Relaxed structures from a DFT study of C on O's site in a stack of amorphous Al2O3 between Mo(110) electrodes

They can include metastable forms and reference structures, such as a clean host or a free molecule. Learned potentials proposed many of the starting structures, and made any amorphous part.

A periodic cell (Al66CMo80O98), relaxed in r2SCAN:
245
Lattice="10.3305 0 0 -0.961 10.8722 0 0.2817 -0.5914 27.2371" pbc="T T T"
Mo 1.241 0.768 0.029
Mo 8.717 4.223 0.031
Mo 3.189 8.24 0.014
Mo 5.442 10.577 0.046
Mo 8.918 1.445 0.066
Mo 3.63 2.849 0.076
Mo 6.084 4.989 0.101
Mo 0.805 6.182 0.056
Mo 8.521 6.884 0.065
Mo 7.002 8.669 2.136
Mo 1.743 9.99 2.15
Mo 7.746 0.523 2.187
Mo 5.077 1.201 2.188
Mo 2.451 1.844 2.163
Mo -0.169 2.541 2.203
Mo 7.494 3.198 2.217
Mo 4.854 3.912 2.172
Mo 2.231 4.555 2.179
Mo -0.386 5.2 2.199
Mo 7.274 5.963 2.214
Mo 4.604 6.617 2.21
Mo 1.968 7.251 2.183
Mo -0.656 7.947 2.196
Mo 4.353 9.347 2.156
Mo -0.891 10.675 2.2
Mo 3.895 0.164 4.404
Mo 1.262 0.807 4.412
Mo 8.935 1.512 4.437
Mo 6.29 2.202 4.407
Mo 3.641 2.865 4.413
Mo 1.008 3.527 4.404
Mo 6.057 4.898 4.434
Mo 3.417 5.574 4.417
Mo 0.791 6.259 4.389
Mo 8.453 6.956 4.389
Mo 5.814 7.625 4.43
Mo 3.188 8.313 4.42
Mo 0.561 8.981 4.403
Mo 8.213 9.674 4.409
Mo 5.581 10.348 4.407
Mo 8.687 4.245 4.453
Mo 7.723 0.51 6.628
Mo 5.113 1.137 6.637
Mo 10.131 2.536 6.649
Mo 2.201 4.578 6.622
Mo 9.899 5.232 6.638
Mo 4.626 6.628 6.643
Mo -0.605 8.007 6.558
Mo 7.032 8.68 6.634
Mo 4.377 9.316 6.641
Mo 9.438 10.709 6.641
Mo 2.446 1.846 6.669
Mo 7.495 3.221 6.704
Mo 4.847 3.858 6.659
Mo 7.22 5.945 6.699
Mo 1.984 7.277 6.656
Mo 1.759 9.988 6.664
Mo 8.746 7.19 8.723
Mo 5.785 7.591 8.721
Mo 3.902 0.116 8.819
Mo 9.046 1.569 8.809
Mo 3.591 2.74 8.793
Mo 0.941 3.644 8.845
Mo 8.645 4.297 8.822
Mo 3.291 5.43 8.751
Mo 0.568 9.058 8.822
Mo 8.212 9.758 8.841
Mo 1.322 0.73 8.92
Mo 0.768 6.343 8.94
Mo 3.186 8.161 8.885
Mo 5.632 10.375 8.905
Mo 6.283 2.15 8.981
Mo 5.782 4.673 8.986
C 7.253 5.969 9.083
O 9.748 3.1 10.203
O 2.616 4.02 10.242
O 1.439 7.727 10.429
O 4.427 7.698 10.728
Al 7.818 0.459 11.045
O 3.033 10.621 11.036
O 1.123 0.968 11.087
Al 4.992 1.391 11.14
O 5.407 4.874 11.139
Al 4.452 9.464 11.144
Al 9.483 10.337 11.119
Al 8.516 6.506 11.158
Al 6.739 3.698 11.473
Al 5.352 6.519 11.626
O 3.443 1.941 11.878
Al 2.558 3.416 11.89
O 8.402 4.726 11.908
Al 2.527 0.29 11.968
O 8.1 2.116 11.963
Al 9.57 3.215 12.011
O 7.018 7.011 11.985
Al 0.768 7.872 12.107
O 0.454 9.606 12.162
O 8.092 10.602 12.237
O 0.906 3.638 12.536
O 9.67 6.87 12.48
O 5.908 0.988 12.746
O 4.047 9.344 12.921
O 6.228 3.479 13.253
O 4.948 6.855 13.333
O 3.219 4.106 13.402
O 1.863 7.503 13.539
Al 7.351 2.112 13.61
Al 8.926 5.322 13.615
O 3.012 0.18 13.723
Al 6.71 7.283 13.732
Al 4.82 0.071 13.784
Al 3.622 7.919 13.818
O 8.906 3.369 13.99
Al 7.943 10.286 13.956
Al 4.76 3.71 14.248
Al 1.58 4.25 14.243
O 7.052 8.858 14.216
O 0.133 5.425 14.469
O 7.596 5.99 14.577
O 7.855 0.746 14.672
O 10.457 -0.309 14.879
Al 1.916 -0.144 15.069
Al 1.168 6.733 15.062
O 4.614 2.225 15.169
O 0.974 3.013 15.283
O 5.169 5.059 15.35
O 4.446 10.417 15.321
O 2.406 5.519 15.399
O 3.815 7.832 15.575
Al 9.566 3.358 15.771
O 1.705 9.342 15.874
Al 3.931 6.104 16.043
Al 6.967 -0.078 16.104
Al 6.788 5.302 16.191
O 2.096 1.108 16.285
O 7.886 3.816 16.34
Al 9.885 -0.037 16.578
Al 3.762 1.626 16.562
Al 3.547 9.439 16.614
O 0.479 7.078 16.669
O 7.473 9.874 16.654
O 9.761 1.735 16.9
Al 1.366 2.647 17.1
O 6.709 6.846 17.094
O 0.234 4.152 17.237
O 6.83 1.223 17.3
Al 0.87 8.67 17.375
O 4.287 0.271 17.521
O 5.218 9.516 17.544
Al 6.731 8.503 17.624
O -0.279 10.005 17.576
O 3.141 2.884 17.697
Al 6.932 2.938 17.721
O 5.953 4.377 17.718
O 4.022 6.212 17.741
Al 0.425 5.732 17.913
O 2.624 8.677 18.086
Al 5.737 0.292 18.62
Al 9.508 1.913 18.69
Al 5.309 5.569 18.859
O 8.271 3.147 18.953
O 1.746 6.194 19.006
Al 3.255 7.206 18.998
O 0.843 2.329 19.07
O 9.372 0.255 19.186
O 5.585 2.172 19.226
O 9.543 5.938 19.163
O 0.365 8.431 19.18
Al 3.992 2.97 19.253
O 7.355 8.558 19.304
Al -0.551 9.943 19.433
Al 2.205 9.659 19.635
Al 8.39 4.771 19.695
O 3.981 4.624 19.848
O 4.939 7.186 19.756
O 3.762 10.306 19.935
O 1.886 -0.057 20.022
O 6.936 0.287 20.043
O 6.725 5.318 20.061
Al 0.808 7.041 20.311
Al 7.404 10.128 20.371
Al 1.587 1.62 20.51
Al 6.454 7.613 20.625
O 2.354 8.174 20.593
O 3.259 2.135 20.672
Al 6.526 1.872 20.89
O 9.046 9.834 21.148
O 9.106 4.588 21.354
Al 3.229 5.048 21.414
Al 4.741 10.085 21.39
O 8.122 2.016 21.515
O 6.285 9.174 21.459
O 5.658 3.31 21.609
O -0.354 7.464 21.625
O 1.915 6.149 21.679
Al 6.178 4.999 21.926
O 0.581 2.052 21.961
O 7.285 6.631 21.986
O 5.416 0.866 22.148
Al 9.349 2.988 22.121
O 4.611 5.868 22.143
Al 4.207 2.444 22.241
Al 8.993 6.157 22.167
Al 2.635 7.735 22.367
O 3.899 8.978 22.5
O 2.941 3.75 22.57
Al -0.457 9.078 22.586
O 1.377 -0.27 23.431
O 1.217 8.32 23.491
O 8.393 8.894 23.646
Al 0.683 1.331 23.661
O 9.264 3.509 23.801
O 6.157 4.734 23.771
O 8.928 6.165 23.91
O 4.385 2.189 24.01
Al 4.774 5.994 23.959
O 5.842 7.426 24.024
O 5.754 10.247 23.979
Al 5.494 0.726 24.07
O 9.297 0.966 24.063
O 3.316 7.153 24.073
Al 7.589 7.338 24.144
Al 4.609 8.796 24.198
Al 7.484 10.3 24.245
Al 2.369 3.953 24.265
O 1.162 5.312 24.448
O 6.721 1.977 24.717
O 1.477 2.501 24.714
Al 1.509 9.832 24.715
O 3.311 10.266 24.693
Al 5.47 3.432 24.862
O 3.894 4.676 24.911
Al 9.742 4.888 24.916
Al 1.664 7.036 24.883
Al 8.465 2.374 24.975
O 7.735 7.463 25.947
O 4.924 8.484 26.024
O 7.496 10.184 26.004
Mo 4.134 -0.326 27.088
Mo 1.256 2.842 27.071
Mo 3.736 5.02 27.126
Mo 0.854 8.412 27.146
Mo 6.547 1.731 27.161
Mo 6.081 7.062 27.199
Mo 8.58 8.975 27.227

A periodic cell (Al66CMo80O98), relaxed in r2SCAN:
245
Lattice="10.3305 0 0 -0.961 10.8722 0 0.2817 -0.5914 27.2371" pbc="T T T"
Mo 1.259 0.74 0.032
Mo 8.737 4.195 0.034
Mo 3.203 8.215 0.017
Mo 5.464 10.56 0.046
Mo 8.94 1.422 0.064
Mo 3.637 2.816 0.079
Mo 6.103 4.962 0.098
Mo 0.828 6.155 0.053
Mo 8.546 6.861 0.064
Mo 7.023 8.645 2.138
Mo 7.773 0.497 2.188
Mo 5.104 1.182 2.196
Mo 2.483 1.822 2.169
Mo -0.135 2.509 2.201
Mo 7.524 3.173 2.214
Mo 4.886 3.891 2.18
Mo 2.261 4.529 2.186
Mo -0.352 5.173 2.197
Mo 7.302 5.941 2.208
Mo 4.628 6.596 2.206
Mo 1.994 7.23 2.185
Mo -0.628 7.927 2.197
Mo 4.376 9.329 2.16
Mo 1.77 9.976 2.151
Mo -0.863 10.648 2.21
Mo 3.92 0.136 4.413
Mo 1.295 0.785 4.436
Mo 8.966 1.483 4.444
Mo 6.328 2.167 4.414
Mo 3.685 2.845 4.432
Mo 1.054 3.499 4.412
Mo 8.735 4.2 4.431
Mo 6.085 4.873 4.419
Mo 3.451 5.553 4.42
Mo 0.825 6.228 4.395
Mo 8.488 6.927 4.375
Mo 5.833 7.619 4.419
Mo 3.21 8.294 4.427
Mo 0.575 8.942 4.435
Mo 8.24 9.654 4.419
Mo 5.607 10.331 4.412
Mo 5.151 1.124 6.649
Mo 2.264 4.557 6.646
Mo -0.381 5.19 6.623
Mo 7.275 5.906 6.572
Mo 4.675 6.602 6.649
Mo -0.586 7.966 6.593
Mo 7.044 8.667 6.625
Mo -0.879 10.687 6.65
Mo 7.771 0.487 6.667
Mo 2.489 1.83 6.69
Mo -0.149 2.511 6.672
Mo 7.549 3.21 6.705
Mo 4.897 3.846 6.673
Mo 2.013 7.239 6.669
Mo 4.397 9.298 6.651
Mo 1.779 9.964 6.679
Mo 8.482 6.907 8.613
Mo 3.91 0.095 8.833
Mo 9.083 1.533 8.848
Mo 3.726 2.788 8.811
Mo 3.422 5.451 8.765
Mo 0.776 6.257 8.849
Mo 5.762 7.611 8.783
Mo 0.5 8.989 8.793
Mo 1.353 0.723 8.908
Mo 0.957 3.661 8.897
Mo 8.718 4.226 8.863
Mo 3.168 8.154 8.88
Mo 8.263 9.659 8.931
Mo 5.66 10.369 8.917
Mo 6.293 2.19 8.967
Mo 6.072 4.818 8.983
C 7.179 6.316 9.917
O 2.692 4.031 10.224
O 9.791 3.086 10.287
O 1.355 7.705 10.374
O 4.409 7.716 10.724
O 3.99 -0.223 11.021
O 1.151 1.005 11.034
Al 7.78 0.489 11.092
Al 5.004 1.419 11.15
Al 8.228 7.753 11.052
Al 4.437 9.481 11.157
Al 9.451 10.423 11.154
O 5.451 4.878 11.276
Al 6.858 3.83 11.63
Al 5.503 6.588 11.58
O 3.462 1.976 11.881
O 8.015 2.153 11.904
Al 2.616 3.477 11.899
Al 2.538 0.352 11.967
O 8.455 4.672 12.113
Al 0.787 7.991 12.052
O 0.483 9.707 12.145
Al 9.569 3.22 12.18
O 6.928 7.509 12.202
O 9.027 -0.224 12.322
O 9.511 7.253 12.301
O 0.962 3.672 12.53
O 5.904 0.966 12.717
O 4.024 9.36 12.921
Al 8.91 5.861 13.335
O 4.887 6.844 13.314
O 6.281 3.45 13.355
O 3.251 4.148 13.418
O 1.816 7.562 13.488
Al 7.417 2.084 13.642
O 3.001 0.213 13.724
Al 4.808 0.096 13.793
Al 3.579 7.918 13.782
Al 6.522 7.424 13.915
O 9.044 2.907 13.998
Al 7.88 10.311 14.037
Al 1.57 4.324 14.188
Al 4.78 3.718 14.265
O 0.077 5.57 14.254
O 7.591 6.133 14.523
O 6.873 8.984 14.47
O 7.769 0.711 14.727
O 9.467 10.539 14.906
Al 1.112 6.8 15.027
Al 1.894 -0.139 15.059
O 4.589 2.237 15.18
O 1.016 3.121 15.289
O 5.171 5.095 15.346
O 4.375 10.441 15.342
O 2.35 5.594 15.353
O 3.803 7.846 15.545
Al 9.56 3.285 15.694
O 1.66 9.32 15.852
Al 3.9 6.117 16.014
Al 6.936 -0.142 16.118
Al 6.814 5.332 16.142
O 7.889 3.824 16.243
O 2.068 1.129 16.258
Al 9.893 -0.027 16.612
Al 3.743 1.615 16.559
Al 3.513 9.435 16.605
O 0.417 7.082 16.651
O 7.483 9.918 16.775
O 9.771 1.745 16.895
Al 1.365 2.695 17.079
O 6.722 6.868 17.053
O 0.197 4.154 17.242
O 6.782 1.218 17.29
Al 0.84 8.662 17.375
O 4.235 0.258 17.545
O 5.196 9.5 17.517
Al 6.965 2.943 17.627
Al 6.729 8.508 17.633
O -0.251 10.037 17.601
O 3.131 2.882 17.696
O 5.994 4.385 17.697
O 4.009 6.193 17.717
Al 0.385 5.734 17.901
O 2.6 8.659 18.071
Al 5.712 0.308 18.618
Al 9.517 1.926 18.687
Al 5.296 5.543 18.843
O 8.257 3.144 18.913
O 1.723 6.192 18.986
Al 3.241 7.188 18.976
O 0.84 2.346 19.09
O 9.381 0.274 19.214
O 9.517 5.941 19.167
O 0.34 8.422 19.178
O 5.544 2.144 19.252
Al 3.965 2.946 19.26
O 7.34 8.546 19.314
Al -0.552 9.948 19.446
Al 2.199 9.655 19.621
Al 8.37 4.758 19.68
O 4.927 7.168 19.738
O 3.969 4.608 19.839
O 3.759 10.284 19.929
O 1.884 -0.067 20.045
O 6.925 0.273 20.041
O 6.706 5.302 20.063
Al 0.797 7.037 20.3
Al 7.396 10.121 20.37
Al 1.57 1.612 20.518
Al 6.437 7.601 20.623
O 2.339 8.169 20.584
O 3.239 2.128 20.69
Al 6.509 1.864 20.876
O 9.037 9.821 21.157
O 9.091 4.573 21.344
Al 3.228 5.035 21.409
Al 4.737 10.074 21.381
O 8.105 2.015 21.506
O 6.277 9.162 21.464
O 5.648 3.298 21.618
O -0.353 7.453 21.628
O 1.916 6.139 21.671
Al 6.175 4.985 21.918
O 0.569 2.042 21.972
O 7.278 6.62 21.984
Al 9.337 2.977 22.115
O 4.61 5.859 22.139
O 5.407 0.851 22.152
Al 4.199 2.43 22.245
Al 8.986 6.145 22.152
Al 2.632 7.726 22.354
O 3.898 8.966 22.499
O 2.942 3.746 22.578
Al -0.461 9.064 22.583
O 1.373 -0.281 23.438
O 1.219 8.308 23.495
O 8.395 8.875 23.649
Al 0.677 1.322 23.665
O 9.261 3.492 23.802
O 6.156 4.723 23.77
O 8.93 6.146 23.899
O 4.38 2.174 24.017
Al 4.775 5.98 23.953
O 5.844 7.411 24.031
O 5.754 10.233 23.991
Al 5.492 0.711 24.063
O 9.292 0.95 24.069
O 3.319 7.14 24.072
Al 7.592 7.317 24.139
Al 4.61 8.78 24.197
Al 7.486 10.28 24.246
Al 2.374 3.939 24.27
O 1.166 5.298 24.458
O 6.716 1.962 24.724
O 1.477 2.489 24.722
Al 1.512 9.822 24.709
O 3.313 10.248 24.697
Al 5.469 3.419 24.858
O 3.898 4.665 24.916
Al 9.743 4.874 24.908
Al 1.668 7.023 24.875
Al 8.461 2.358 24.974
O 7.753 7.436 25.947
O 4.933 8.466 26.032
O 7.516 10.156 26.006
Mo 4.15 -0.363 27.101
Mo 1.28 2.809 27.064
Mo 3.756 4.989 27.129
Mo 0.872 8.387 27.15
Mo 6.562 1.704 27.165
Mo 6.102 7.038 27.204
Mo 8.607 8.951 27.224

A periodic cell (Al66CMo80O98), relaxed in r2SCAN:
245
Lattice="10.3305 0 0 -0.961 10.8722 0 0.2817 -0.5914 27.2371" pbc="T T T"
Mo 1.224 0.769 0.034
Mo 8.706 4.224 0.034
Mo 3.165 8.247 0.007
Mo 5.427 10.585 0.04
Mo 8.904 1.446 0.068
Mo 3.603 2.854 0.081
Mo 6.069 4.997 0.095
Mo 0.799 6.179 0.064
Mo 8.519 6.89 0.062
Mo 6.993 8.684 2.131
Mo 4.338 9.372 2.142
Mo 7.738 0.538 2.196
Mo 5.067 1.213 2.183
Mo 2.45 1.858 2.175
Mo -0.168 2.546 2.213
Mo 7.489 3.203 2.216
Mo 4.85 3.92 2.177
Mo 2.219 4.564 2.201
Mo -0.384 5.202 2.201
Mo 7.265 5.974 2.202
Mo 4.584 6.632 2.193
Mo 1.96 7.263 2.183
Mo -0.663 7.96 2.196
Mo 1.729 10.005 2.154
Mo -0.895 10.691 2.208
Mo 3.896 0.179 4.409
Mo 1.259 0.82 4.439
Mo 8.934 1.514 4.448
Mo 6.305 2.22 4.432
Mo 3.649 2.872 4.438
Mo 1.012 3.53 4.427
Mo 8.703 4.243 4.444
Mo 6.029 4.914 4.393
Mo 3.411 5.578 4.417
Mo 0.778 6.25 4.418
Mo 8.465 6.974 4.362
Mo 5.769 7.688 4.377
Mo 3.165 8.321 4.424
Mo 0.545 8.987 4.427
Mo 8.214 9.685 4.418
Mo 5.567 10.377 4.401
Mo 7.147 6.042 6.455
Mo 4.607 6.642 6.645
Mo -0.644 7.994 6.606
Mo 6.991 8.734 6.604
Mo 4.361 9.335 6.643
Mo 7.753 0.532 6.665
Mo 5.138 1.154 6.651
Mo 2.482 1.854 6.694
Mo -0.138 2.508 6.675
Mo 7.527 3.259 6.702
Mo 4.881 3.886 6.703
Mo 2.221 4.591 6.677
Mo 9.869 5.178 6.699
Mo 1.952 7.275 6.66
Mo 1.746 9.991 6.673
Mo 9.43 10.706 6.661
C 8.039 4.931 7.947
Mo 8.428 6.958 8.58
Mo 5.746 7.639 8.734
Mo 3.911 0.13 8.832
Mo 3.757 2.808 8.816
Mo 3.338 5.486 8.752
Mo 0.479 9.005 8.788
Mo 1.371 0.748 8.919
Mo 9.142 1.612 8.851
Mo 6.162 4.854 8.928
Mo 0.708 6.3 8.936
Mo 3.133 8.171 8.862
Mo 5.66 10.437 8.922
Mo 6.32 2.214 9.012
Mo 0.995 3.669 8.976
Mo 8.23 9.671 8.953
Mo 9.003 4.429 9.61
O 2.752 4.026 10.263
O 9.955 2.821 10.446
O 1.402 7.743 10.384
O 4.443 7.709 10.697
O 4.039 -0.235 11.032
O 1.242 0.944 11.039
Al 8.392 7.634 10.983
Al 7.884 0.447 11.054
O 5.663 4.955 11.065
Al 4.482 9.476 11.126
Al 5.048 1.411 11.174
Al -0.798 10.38 11.15
Al 6.858 3.688 11.519
Al 5.439 6.567 11.582
O 3.504 1.945 11.921
O 8.03 2.082 11.94
Al 2.628 3.419 11.912
O 8.597 4.577 11.912
Al 2.598 0.315 11.993
O 7.037 7.208 12.03
Al 0.863 7.969 12.076
O 0.538 9.674 12.191
O 9.135 -0.189 12.311
Al 9.631 3.041 12.273
O 9.601 7.198 12.315
O 1.002 3.554 12.602
O 5.907 0.974 12.782
O 4.074 9.32 12.904
O 6.285 3.473 13.274
Al 9 5.752 13.257
O 4.958 6.83 13.292
O 3.292 4.154 13.399
O 1.891 7.522 13.503
Al 7.359 2.04 13.632
Al 4.844 0.025 13.789
O 3.053 0.185 13.753
Al 6.666 7.313 13.786
Al 3.646 7.896 13.802
O 9.006 2.925 14.018
Al 7.946 10.297 14.007
Al 1.617 4.276 14.213
O 0.148 5.514 14.224
Al 4.815 3.724 14.254
O 7.039 8.878 14.26
O 7.676 6.01 14.438
O 7.795 0.668 14.711
O 10.47 -0.324 14.904
Al 1.158 6.75 15.022
Al 1.929 -0.151 15.077
O 4.646 2.284 15.23
O 1.018 3.089 15.309
O 5.213 5.105 15.324
O 4.423 10.404 15.342
O 2.394 5.548 15.381
O 3.838 7.822 15.557
Al 9.563 3.272 15.72
O 1.698 9.311 15.866
Al 3.94 6.098 16.036
Al 6.953 -0.112 16.135
Al 6.849 5.318 16.128
O 2.098 1.12 16.271
O 7.894 3.804 16.261
Al 9.898 -0.047 16.598
Al 3.764 1.631 16.569
O 0.448 7.058 16.636
Al 3.539 9.425 16.618
O 7.486 9.877 16.69
O 9.774 1.723 16.893
O 6.784 6.888 16.959
Al 1.367 2.669 17.101
O 0.196 4.139 17.247
O 6.818 1.219 17.31
Al 0.86 8.642 17.368
O 4.271 0.261 17.529
O 5.219 9.502 17.538
Al 6.746 8.493 17.608
O -0.253 10.005 17.584
O 3.129 2.878 17.715
Al 6.955 2.949 17.656
O 6.008 4.409 17.694
O 4.034 6.189 17.736
Al 0.397 5.72 17.899
O 2.618 8.653 18.077
Al 5.724 0.303 18.627
Al 9.507 1.906 18.683
O 8.267 3.139 18.918
Al 5.286 5.509 18.881
O 1.732 6.181 18.981
Al 3.248 7.181 18.992
O 0.835 2.318 19.085
O 9.369 0.243 19.177
O 5.55 2.158 19.241
O 9.531 5.931 19.171
O 0.349 8.405 19.169
Al 3.955 2.93 19.279
O 7.34 8.537 19.299
Al -0.555 9.926 19.432
Al 2.203 9.642 19.627
Al 8.38 4.747 19.695
O 4.938 7.148 19.752
O 3.953 4.593 19.852
O 3.758 10.29 19.932
O 1.879 -0.083 20.033
O 6.927 0.286 20.047
O 6.705 5.253 20.072
Al 0.787 7.015 20.296
Al 7.392 10.118 20.359
Al 1.56 1.593 20.524
Al 6.437 7.61 20.624
O 2.35 8.151 20.576
O 3.229 2.107 20.698
Al 6.5 1.872 20.889
O 9.032 9.824 21.143
O 9.107 4.583 21.353
Al 3.209 5.028 21.422
Al 4.73 10.08 21.392
O 8.097 2.04 21.503
O 6.272 9.169 21.454
O 5.622 3.296 21.624
O -0.365 7.458 21.62
O 1.896 6.133 21.669
Al 6.161 4.982 21.924
O 0.558 2.038 21.971
O 7.267 6.618 21.965
Al 9.335 2.986 22.126
O 4.591 5.854 22.143
O 5.398 0.855 22.154
Al 8.975 6.154 22.157
Al 4.18 2.427 22.257
Al 2.621 7.722 22.356
O 3.885 8.967 22.495
O 2.916 3.736 22.581
Al -0.47 9.069 22.581
O 1.36 -0.276 23.433
O 1.205 8.314 23.484
O 8.378 8.89 23.642
Al 0.665 1.325 23.67
O 9.247 3.506 23.807
O 6.144 4.727 23.771
O 8.908 6.162 23.902
O 4.366 2.176 24.023
Al 4.762 5.986 23.957
O 5.83 7.419 24.02
O 5.74 10.239 23.977
Al 5.48 0.719 24.073
O 9.277 0.963 24.061
O 3.303 7.146 24.07
Al 7.577 7.337 24.149
Al 4.594 8.788 24.194
Al 7.47 10.296 24.244
Al 2.35 3.95 24.274
O 1.145 5.312 24.443
O 6.705 1.973 24.717
O 1.458 2.497 24.724
Al 1.495 9.825 24.712
O 3.296 10.26 24.691
Al 5.455 3.425 24.862
O 3.88 4.67 24.911
Al 9.726 4.89 24.914
Al 1.651 7.033 24.88
Al 8.447 2.37 24.978
O 7.727 7.467 25.948
O 4.912 8.488 26.021
O 7.486 10.184 26.003
Mo 4.119 -0.323 27.091
Mo 1.243 2.843 27.07
Mo 3.723 5.02 27.125
Mo 0.84 8.421 27.143
Mo 6.53 1.735 27.167
Mo 6.068 7.072 27.2
Mo 8.577 8.979 27.221
